Tetragonal SrInN from first principles

SrInN was modelled from CaInN (P4/nmm; itself a constructed crystal) by replacing Ca by Zn, then replacing Zn by Sr.

How was it computed?
Structure relaxed by r2SCAN+rVV10 in the program VASP. Relaxed separately: rev-vdW-DF2 (VASP).

Computing times, on virtual CPUs of a shared Intel Xeon server
Method | k-points | One run
r2SCAN+rVV10 (VASP) | 11×11×3 | 3.4 min on 4 CPUs
rev-vdW-DF2 (VASP) | 11×11×3 | 2.3 min on 1 CPU
MVS (VASP) | 11×11×3 | 8.8 min on 2 CPUs
revTPSS (VASP) | 11×11×3 | 6.5 min on 2 CPUs
HSE06 (VASP) | 12×12×4 | 37 min on 16 CPUs
One run is the wall time to compute the 6-atom cell from scratch, at fixed geometry with those k-points, plus any analysis of its bands, orbitals and charges, which differs between methods. HSE06 (VASP) takes its exact exchange from every second k-point along each axis.

The cell's proportions changed by 60% as it relaxed. The density of states is a broadened average over interpolated bands, and can be 20% or more from the value at the Fermi level itself.

Where are the atoms?
{"space_group": "P4/nmm (No. 129, origin choice 1)", "abc_angstrom": [3.866, 3.866, 8.283], "angles": [90, 90, 90], "sites": [["N", "2c", 0, 0.5, 0.1638], ["Sr", "2c", 0.5, 0, 0.1438], ["In", "2c", 0, 0.5, 0.4137]]}

What does the calculation predict?
Formation energy (eV/atom): r2SCAN+rVV10 gives −0.674, rev-vdW-DF2 gives −0.580
Volume per atom (Å³): r2SCAN+rVV10 gives 20.63, rev-vdW-DF2 gives 20.81
Density of states at E_F (states/eV per atom): r2SCAN+rVV10 gives 0.16, rev-vdW-DF2 gives 0.18

It has no band gap in r2SCAN+rVV10, and the states at the Fermi level are mainly N p and In p. It has none in HSE06 either. Local-orbital LDA in the program SIESTA disagrees on the formation energy, giving −0.897 eV/atom.